Relaxed structures: Amm2 BaTiO3(010) on P4/nmm SnO(001)

2 cells of BaTiO3(010) on 3 of SnO(001), with [100] along [100]; the film is strained by +0.2% and −4.4% in the plane and +2.4% along its normal. The learned potential PET-MAD placed the film on the substrate, for up to three pairs of terminations. DFT then relaxed up to 6 Å on each side of the interface, with the rest of the substrate held and the rest of the film rigid, and the same atoms of each slab alone.

The strained slab of Amm2 BaTiO3(010) alone (14 Ba, 42 O and 14 Ti atoms), relaxed in r2SCAN+rVV10:
70
Lattice="3.7972 0 0 0 11.3917 0 0 0 33.6" pbc="T T F"
O 0.02 2.604 6.916
O 0.02 8.3 6.916
O 1.919 0.914 8.022
Ba 1.919 4.003 8.021
O 1.919 6.61 8.021
Ba 1.919 9.699 8.021
Ti 0.02 1.378 8.143
Ti 0.021 7.074 8.143
O 0.02 2.497 9.576
O 0.02 5.291 9.557
O 0.02 8.193 9.576
O 0.02 10.987 9.557
Ba 1.919 1.142 11.022
O 1.919 3.87 10.989
Ti 0.02 4.101 10.979
Ba 1.919 6.837 11.022
O 1.919 9.566 10.989
Ti 0.02 9.797 10.979
O 0.02 5.333 12.381
O 0.02 11.028 12.381
O 0.02 2.479 12.508
O 0.02 8.174 12.508
O 1.919 1.014 13.894
Ti 0.02 1.251 13.896
Ba 1.919 4 13.895
O 1.919 6.71 13.894
Ti 0.02 6.947 13.896
Ba 1.919 9.696 13.895
O 0.021 2.453 15.304
O 0.021 8.148 15.304
O 0.019 5.302 15.387
O 0.019 10.998 15.387
Ba 1.919 1.152 16.798
O 1.919 3.862 16.797
Ti 0.02 4.099 16.799
Ba 1.919 6.848 16.798
O 1.919 9.558 16.797
Ti 0.02 9.795 16.799
O 0.021 5.301 18.207
O 0.021 10.996 18.207
O 0.019 2.454 18.29
O 0.019 8.15 18.29
O 1.919 1.014 19.7
Ti 0.02 1.251 19.702
Ba 1.919 4 19.701
O 1.919 6.71 19.7
Ti 0.02 6.947 19.702
Ba 1.919 9.696 19.701
O 0.021 2.453 21.11
O 0.021 8.148 21.11
O 0.019 5.302 21.193
O 0.019 10.998 21.193
Ba 1.919 1.131 22.564
O 1.919 3.857 22.603
Ti 0.019 4.091 22.621
Ba 1.919 6.827 22.564
O 1.919 9.553 22.603
Ti 0.019 9.787 22.621
O 0.019 2.488 24.028
O 0.021 5.277 24.037
O 0.019 8.184 24.028
O 0.021 10.973 24.037
Ti 0.019 1.364 25.45
Ti 0.019 7.059 25.45
O 1.92 0.898 25.581
Ba 1.92 3.994 25.601
O 1.92 6.593 25.581
Ba 1.92 9.69 25.601
O 0.021 2.574 26.694
O 0.021 8.269 26.694
